Relaxed surfaces of CoNiSi (Pmc21)

Miller indices refer to the conventional cell with roughly a = 3.7 Å, b = 7.0 Å, c = 4.9 Å. A slab's termination, or an adsorbate's site, needn't be the most stable one. Unless it was free, the lattice is the bulk crystal's, which may come from another functional.

A (130) slab (32 Co, 32 Ni and 32 Si atoms), relaxed in RPBE:
96
Lattice="4.9879 0 0 0 26.568 0 0 0 20.5402" pbc="T T F"
Si 1.039 10.225 7.108
Ni 1.595 12.525 7.136
Si 1.039 23.509 7.108
Ni 1.595 25.809 7.136
Ni 0.205 1.438 7.188
Si 1.505 3.712 7.184
Co 0.897 5.955 7.185
Ni 0.205 14.722 7.188
Si 1.505 16.996 7.184
Co 0.897 19.239 7.185
Co 2.288 8.108 7.28
Co 3.399 10.509 7.317
Si 3.914 12.796 7.297
Co 2.288 21.392 7.28
Co 3.399 23.793 7.317
Si 3.914 26.08 7.297
Ni 4.1 3.87 7.382
Si 3.558 6.179 7.381
Ni 4.1 17.154 7.382
Si 3.558 19.463 7.381
Ni 2.71 1.704 7.485
Co 4.763 8.32 7.498
Ni 2.71 14.988 7.485
Co 4.763 21.604 7.498
Ni 0.166 11.577 8.986
Ni 0.166 24.861 8.986
Si 1.472 0.553 9.099
Co 2.316 4.934 9.052
Si 1.015 7.18 9.108
Si 1.472 13.837 9.099
Co 2.316 18.218 9.052
Si 1.015 20.464 9.108
Co 0.845 2.764 9.193
Co 0.845 16.048 9.193
Ni 1.642 9.457 9.267
Si 3.974 9.553 9.309
Ni 1.642 22.741 9.267
Si 3.974 22.837 9.309
Ni 4.112 0.691 9.404
Si 3.523 2.953 9.432
Co 3.358 7.346 9.437
Ni 4.112 13.975 9.404
Si 3.523 16.237 9.432
Co 3.358 20.63 9.437
Co 4.795 5.186 9.469
Ni 2.667 11.837 9.457
Co 4.795 18.47 9.469
Ni 2.667 25.121 9.457
Co 2.301 1.785 11.072
Si 1.029 4.017 11.108
Ni 1.618 6.279 11.136
Ni 0.173 8.417 11.083
Co 0.864 12.909 11.103
Co 2.301 15.069 11.072
Si 1.029 17.301 11.108
Ni 1.618 19.563 11.136
Ni 0.173 21.701 11.083
Co 0.864 26.193 11.103
Si 1.48 10.702 11.231
Si 1.48 23.986 11.231
Co 3.339 4.207 11.347
Ni 4.136 10.798 11.274
Co 3.339 17.491 11.347
Ni 4.136 24.082 11.274
Si 3.966 6.418 11.442
Si 3.509 13.075 11.433
Si 3.966 19.702 11.442
Si 3.509 26.359 11.433
Co 4.81 2.037 11.488
Co 4.81 15.321 11.488
Ni 2.659 8.678 11.554
Ni 2.659 21.962 11.554
Co 2.269 11.935 13.043
Co 2.269 25.219 13.043
Ni 0.216 5.267 13.055
Ni 0.216 18.551 13.055
Si 1.064 0.792 13.159
Ni 1.606 3.1 13.159
Si 1.42 7.459 13.244
Co 0.905 9.746 13.223
Si 1.064 14.076 13.159
Ni 1.606 16.384 13.159
Si 1.42 20.743 13.244
Co 0.905 23.03 13.223
Co 4.782 12.146 13.261
Co 4.782 25.43 13.261
Co 3.391 1.015 13.355
Si 3.999 3.259 13.356
Ni 2.699 5.532 13.352
Ni 4.089 7.73 13.404
Si 3.533 10.03 13.432
Co 3.391 14.299 13.355
Si 3.999 16.543 13.356
Ni 2.699 18.816 13.352
Ni 4.089 21.014 13.404
Si 3.533 23.314 13.432

A (130) slab with C added as an adsorbate (1 C, 32 Co, 32 Ni and 32 Si atoms), relaxed in RPBE with the first 48 atoms held:
97
Lattice="4.9879 0 0 0 26.568 0 0 0 20.5402" pbc="T T F"
Ni 0.205 1.438 5.938
Si 1.505 3.712 5.934
Co 0.897 5.955 5.935
Si 1.039 10.225 5.858
Ni 1.595 12.525 5.886
Ni 0.205 14.722 5.938
Si 1.505 16.996 5.934
Co 0.897 19.239 5.935
Si 1.039 23.509 5.858
Ni 1.595 25.809 5.886
Co 2.288 8.108 6.03
Si 3.914 12.796 6.047
Co 2.288 21.392 6.03
Si 3.914 26.08 6.047
Ni 4.1 3.87 6.132
Si 3.558 6.179 6.131
Co 3.399 10.509 6.067
Ni 4.1 17.154 6.132
Si 3.558 19.463 6.131
Co 3.399 23.793 6.067
Ni 2.71 1.704 6.235
Co 4.763 8.32 6.248
Ni 2.71 14.988 6.235
Co 4.763 21.604 6.248
Ni 0.166 11.577 7.736
Ni 0.166 24.861 7.736
Si 1.472 0.553 7.849
Co 2.316 4.934 7.802
Si 1.472 13.837 7.849
Co 2.316 18.218 7.802
Co 0.845 2.764 7.943
Si 1.015 7.18 7.858
Co 0.845 16.048 7.943
Si 1.015 20.464 7.858
Ni 1.642 9.457 8.017
Ni 1.642 22.741 8.017
Si 3.974 9.553 8.059
Si 3.974 22.837 8.059
Ni 4.112 0.691 8.154
Si 3.523 2.953 8.182
Co 4.795 5.186 8.219
Co 3.358 7.346 8.187
Ni 2.667 11.837 8.207
Ni 4.112 13.975 8.154
Si 3.523 16.237 8.182
Co 4.795 18.47 8.219
Co 3.358 20.63 8.187
Ni 2.667 25.121 8.207
Co 2.294 1.774 9.818
Ni 0.176 8.42 9.833
Co 2.301 15.069 9.821
Ni 0.169 21.699 9.823
Si 1.025 4.022 9.856
Ni 1.624 6.284 9.887
Co 0.865 12.911 9.853
Si 1.031 17.303 9.858
Ni 1.623 19.564 9.887
Co 0.882 26.179 9.855
Si 1.482 10.706 9.98
Ni 4.139 10.8 10.024
Si 1.506 23.991 9.976
Ni 4.152 24.105 10.042
Co 3.334 4.207 10.1
Co 3.34 17.488 10.097
Si 3.97 6.419 10.189
Si 3.509 13.077 10.183
Co 4.811 15.321 10.237
Si 3.971 19.695 10.186
Si 3.503 26.361 10.19
Co 4.779 2.044 10.251
Ni 2.665 8.685 10.301
Ni 2.658 21.963 10.277
Si 1.022 0.854 11.82
Ni 0.231 5.292 11.805
Co 2.269 11.942 11.793
Ni 0.225 18.55 11.803
Ni 1.609 3.123 11.913
Si 1.067 14.08 11.909
Ni 1.609 16.386 11.908
Si 1.432 7.477 11.995
Co 0.908 9.758 11.972
Co 4.782 12.153 12.01
Si 1.437 20.758 11.997
Co 0.919 23.064 11.951
Co 2.263 25.3 11.987
Si 4 3.321 12.146
Ni 2.713 5.553 12.103
Co 3.394 14.304 12.105
Si 4.003 16.547 12.106
Ni 2.705 18.822 12.104
Ni 4.111 20.999 12.144
Si 3.472 23.24 12.128
Co 4.76 25.433 12.136
Co 3.331 1.059 12.18
Ni 4.097 7.743 12.153
Si 3.534 10.038 12.185
C 3.446 26.097 13.098

A (130) slab with C added as an adsorbate (1 C, 32 Co, 32 Ni and 32 Si atoms), relaxed in RPBE with the first 48 atoms held:
97
Lattice="4.9879 0 0 0 26.568 0 0 0 20.5402" pbc="T T F"
Ni 0.205 1.438 5.938
Si 1.505 3.712 5.934
Co 0.897 5.955 5.935
Si 1.039 10.225 5.858
Ni 1.595 12.525 5.886
Ni 0.205 14.722 5.938
Si 1.505 16.996 5.934
Co 0.897 19.239 5.935
Si 1.039 23.509 5.858
Ni 1.595 25.809 5.886
Co 2.288 8.108 6.03
Si 3.914 12.796 6.047
Co 2.288 21.392 6.03
Si 3.914 26.08 6.047
Ni 4.1 3.87 6.132
Si 3.558 6.179 6.131
Co 3.399 10.509 6.067
Ni 4.1 17.154 6.132
Si 3.558 19.463 6.131
Co 3.399 23.793 6.067
Ni 2.71 1.704 6.235
Co 4.763 8.32 6.248
Ni 2.71 14.988 6.235
Co 4.763 21.604 6.248
Ni 0.166 11.577 7.736
Ni 0.166 24.861 7.736
Si 1.472 0.553 7.849
Co 2.316 4.934 7.802
Si 1.472 13.837 7.849
Co 2.316 18.218 7.802
Co 0.845 2.764 7.943
Si 1.015 7.18 7.858
Co 0.845 16.048 7.943
Si 1.015 20.464 7.858
Ni 1.642 9.457 8.017
Ni 1.642 22.741 8.017
Si 3.974 9.553 8.059
Si 3.974 22.837 8.059
Ni 4.112 0.691 8.154
Si 3.523 2.953 8.182
Co 4.795 5.186 8.219
Co 3.358 7.346 8.187
Ni 2.667 11.837 8.207
Ni 4.112 13.975 8.154
Si 3.523 16.237 8.182
Co 4.795 18.47 8.219
Co 3.358 20.63 8.187
Ni 2.667 25.121 8.207
Co 2.29 1.796 9.82
Ni 0.172 8.416 9.833
Co 2.302 15.062 9.82
Ni 0.156 21.714 9.824
Si 1.025 4.024 9.856
Ni 1.617 6.281 9.888
Co 0.865 12.904 9.853
Si 1.034 17.299 9.857
Ni 1.62 19.566 9.89
Co 0.88 26.188 9.852
Si 1.479 10.699 9.982
Ni 4.135 10.793 10.024
Si 1.462 23.981 9.98
Ni 4.115 24.132 10.029
Co 3.336 4.207 10.097
Co 3.343 17.482 10.092
Co 4.795 2.043 10.233
Si 3.965 6.417 10.192
Si 3.509 13.069 10.181
Co 4.813 15.314 10.235
Si 3.973 19.69 10.185
Si 3.5 26.388 10.183
Ni 2.66 8.676 10.305
Ni 2.634 21.958 10.316
Ni 0.21 5.265 11.807
Co 2.269 11.93 11.792
Ni 0.232 18.536 11.803
Si 1.031 0.823 11.865
Ni 1.599 3.109 11.911
Si 1.065 14.069 11.909
Ni 1.606 16.373 11.908
Co 2.306 25.118 11.932
Si 1.42 7.457 11.998
Co 0.906 9.744 11.975
Co 4.782 12.141 12.01
Si 1.461 20.685 12.045
Co 3.355 0.996 12.111
Si 3.987 3.251 12.107
Ni 2.696 5.532 12.103
Co 3.393 14.291 12.103
Si 4.003 16.531 12.104
Ni 2.721 18.769 12.112
Co 0.916 23 12.062
Si 3.584 23.197 12.086
Ni 4.088 7.728 12.156
Si 3.533 10.027 12.185
Ni 4.123 20.957 12.164
Co 4.81 25.404 12.159
C 1.037 24.504 13.059

A (130) slab with O added as an adsorbate (32 Co, 32 Ni, 1 O and 32 Si atoms), relaxed in RPBE with the first 48 atoms held:
97
Lattice="4.9879 0 0 0 26.568 0 0 0 20.5402" pbc="T T F"
Ni 0.205 1.438 5.938
Si 1.505 3.712 5.934
Co 0.897 5.955 5.935
Si 1.039 10.225 5.858
Ni 1.595 12.525 5.886
Ni 0.205 14.722 5.938
Si 1.505 16.996 5.934
Co 0.897 19.239 5.935
Si 1.039 23.509 5.858
Ni 1.595 25.809 5.886
Co 2.288 8.108 6.03
Si 3.914 12.796 6.047
Co 2.288 21.392 6.03
Si 3.914 26.08 6.047
Ni 4.1 3.87 6.132
Si 3.558 6.179 6.131
Co 3.399 10.509 6.067
Ni 4.1 17.154 6.132
Si 3.558 19.463 6.131
Co 3.399 23.793 6.067
Ni 2.71 1.704 6.235
Co 4.763 8.32 6.248
Ni 2.71 14.988 6.235
Co 4.763 21.604 6.248
Ni 0.166 11.577 7.736
Ni 0.166 24.861 7.736
Si 1.472 0.553 7.849
Co 2.316 4.934 7.802
Si 1.472 13.837 7.849
Co 2.316 18.218 7.802
Co 0.845 2.764 7.943
Si 1.015 7.18 7.858
Co 0.845 16.048 7.943
Si 1.015 20.464 7.858
Ni 1.642 9.457 8.017
Ni 1.642 22.741 8.017
Si 3.974 9.553 8.059
Si 3.974 22.837 8.059
Ni 4.112 0.691 8.154
Si 3.523 2.953 8.182
Co 4.795 5.186 8.219
Co 3.358 7.346 8.187
Ni 2.667 11.837 8.207
Ni 4.112 13.975 8.154
Si 3.523 16.237 8.182
Co 4.795 18.47 8.219
Co 3.358 20.63 8.187
Ni 2.667 25.121 8.207
Co 2.323 1.785 9.821
Si 1.042 4.029 9.844
Ni 0.18 8.424 9.833
Co 2.301 15.067 9.822
Ni 0.153 21.7 9.825
Ni 1.631 6.29 9.886
Co 0.865 12.909 9.853
Si 1.028 17.299 9.858
Ni 1.613 19.56 9.887
Si 1.432 23.991 9.949
Co 0.838 26.22 9.888
Si 1.483 10.704 9.981
Ni 4.139 10.799 10.024
Ni 4.096 24.086 10.031
Co 3.356 4.219 10.09
Co 3.338 17.484 10.095
Si 3.982 6.427 10.192
Si 3.509 13.074 10.183
Co 4.81 15.318 10.238
Si 3.96 19.692 10.186
Si 3.503 26.37 10.193
Co 4.833 2.042 10.266
Ni 2.669 8.684 10.303
Ni 2.637 21.954 10.302
Co 2.286 25.158 11.744
Ni 0.25 5.29 11.806
Co 2.271 11.937 11.793
Ni 0.215 18.544 11.804
Si 1.15 0.809 11.925
Ni 1.649 3.132 11.88
Si 1.066 14.075 11.91
Ni 1.604 16.381 11.908
Co 0.881 23.03 11.945
Si 1.444 7.469 12.002
Co 0.914 9.753 11.974
Co 4.784 12.148 12.011
Si 1.421 20.737 11.997
Si 4.029 3.297 12.099
Ni 2.732 5.545 12.101
Co 3.393 14.299 12.105
Si 3.997 16.54 12.107
Ni 2.696 18.807 12.103
Ni 4.091 20.985 12.149
Co 4.766 25.335 12.076
Co 3.408 1.035 12.155
Ni 4.107 7.741 12.156
Si 3.539 10.035 12.186
Si 3.509 23.248 12.181
O 4.949 0.358 13.109

A (130) slab with O added as an adsorbate (32 Co, 32 Ni, 1 O and 32 Si atoms), relaxed in RPBE with the first 48 atoms held:
97
Lattice="4.9879 0 0 0 26.568 0 0 0 20.5402" pbc="T T F"
Ni 0.205 1.438 5.938
Si 1.505 3.712 5.934
Co 0.897 5.955 5.935
Si 1.039 10.225 5.858
Ni 1.595 12.525 5.886
Ni 0.205 14.722 5.938
Si 1.505 16.996 5.934
Co 0.897 19.239 5.935
Si 1.039 23.509 5.858
Ni 1.595 25.809 5.886
Co 2.288 8.108 6.03
Si 3.914 12.796 6.047
Co 2.288 21.392 6.03
Si 3.914 26.08 6.047
Ni 4.1 3.87 6.132
Si 3.558 6.179 6.131
Co 3.399 10.509 6.067
Ni 4.1 17.154 6.132
Si 3.558 19.463 6.131
Co 3.399 23.793 6.067
Ni 2.71 1.704 6.235
Co 4.763 8.32 6.248
Ni 2.71 14.988 6.235
Co 4.763 21.604 6.248
Ni 0.166 11.577 7.736
Ni 0.166 24.861 7.736
Si 1.472 0.553 7.849
Co 2.316 4.934 7.802
Si 1.472 13.837 7.849
Co 2.316 18.218 7.802
Co 0.845 2.764 7.943
Si 1.015 7.18 7.858
Co 0.845 16.048 7.943
Si 1.015 20.464 7.858
Ni 1.642 9.457 8.017
Ni 1.642 22.741 8.017
Si 3.974 9.553 8.059
Si 3.974 22.837 8.059
Ni 4.112 0.691 8.154
Si 3.523 2.953 8.182
Co 4.795 5.186 8.219
Co 3.358 7.346 8.187
Ni 2.667 11.837 8.207
Ni 4.112 13.975 8.154
Si 3.523 16.237 8.182
Co 4.795 18.47 8.219
Co 3.358 20.63 8.187
Ni 2.667 25.121 8.207
Co 2.308 1.778 9.817
Si 1.059 4.019 9.847
Ni 0.155 8.421 9.834
Co 2.291 15.077 9.822
Ni 0.173 21.7 9.833
Ni 1.646 6.31 9.94
Co 0.849 12.924 9.854
Si 1.022 17.306 9.857
Ni 1.617 19.565 9.888
Co 0.864 26.185 9.852
Si 1.483 10.723 9.959
Ni 4.127 10.809 10.015
Si 1.476 23.98 9.982
Ni 4.132 24.073 10.024
Co 3.356 4.212 10.094
Co 3.333 17.495 10.094
Co 4.822 2.031 10.229
Si 3.98 6.413 10.192
Si 3.489 13.084 10.182
Co 4.797 15.331 10.237
Si 3.965 19.702 10.19
Si 3.509 26.348 10.175
Ni 2.643 8.676 10.327
Ni 2.659 21.958 10.304
Ni 0.26 5.233 11.746
Co 2.219 11.97 11.796
Ni 0.212 18.557 11.808
Co 2.274 25.207 11.789
Si 1.07 0.77 11.91
Ni 1.602 3.051 11.901
Co 0.856 9.799 11.919
Si 1.029 14.092 11.92
Ni 1.593 16.394 11.908
Co 4.729 12.168 12.01
Si 1.423 20.74 12
Co 0.91 23.023 11.977
Co 4.787 25.413 12.007
Co 3.406 0.993 12.097
Si 3.995 3.232 12.091
Si 1.422 7.528 12.068
Co 3.366 14.319 12.102
Si 3.988 16.552 12.109
Ni 2.697 18.814 12.104
Ni 2.759 5.355 12.181
Ni 4.151 7.753 12.2
Si 3.473 10.056 12.153
Ni 4.089 21.009 12.156
Si 3.536 23.304 12.185
O 2.57 7.019 13.198
